Relaxed crystal structures

Sr5Al5Si (P-6m2), relaxed in r2SCAN:
{"group": "P-6m2", "cell": {"a": 5.75, "c": 10.705}, "sites": [["Sr", "1a", 0, 0, 0], ["Sr", "2h", "1/3", "2/3", 0.3197], ["Sr", "2i", "2/3", "1/3", 0.1904], ["Al", "2g", 0, 0, 0.3074], ["Al", "3k", 0.8275, 0.1725, 0.5], ["Si", "1c", "1/3", "2/3", 0]]}

Mg7Tl2 (P-31m), relaxed in r2SCAN:
{"group": "P-31m", "cell": {"a": 5.66, "c": 7.546}, "sites": [["Mg", "1a", 0, 0, 0], ["Mg", "6k", 0.3331, 0, 0.333], ["Tl", "2c", "1/3", "2/3", 0]]}

Ca3Mg4In4 (Immm), relaxed in r2SCAN:
{"group": "Immm", "cell": {"a": 4.677, "b": 8.055, "c": 15.741}, "sites": [["Ca", "2a", 0, 0, 0], ["Ca", "4j", 0.5, 0, 0.3778], ["Mg", "8l", 0, 0.3081, 0.3262], ["In", "4h", 0, 0.1854, 0.5], ["In", "4i", 0, 0, 0.222]]}

Sr5Al5Sn (P-6m2), relaxed in r2SCAN:
{"group": "P-6m2", "cell": {"a": 5.821, "c": 10.812}, "sites": [["Sr", "1a", 0, 0, 0], ["Sr", "2h", "1/3", "2/3", 0.3269], ["Sr", "2i", "2/3", "1/3", 0.1949], ["Al", "2g", 0, 0, 0.3091], ["Al", "3k", 0.8273, 0.1727, 0.5], ["Sn", "1c", "1/3", "2/3", 0]]}
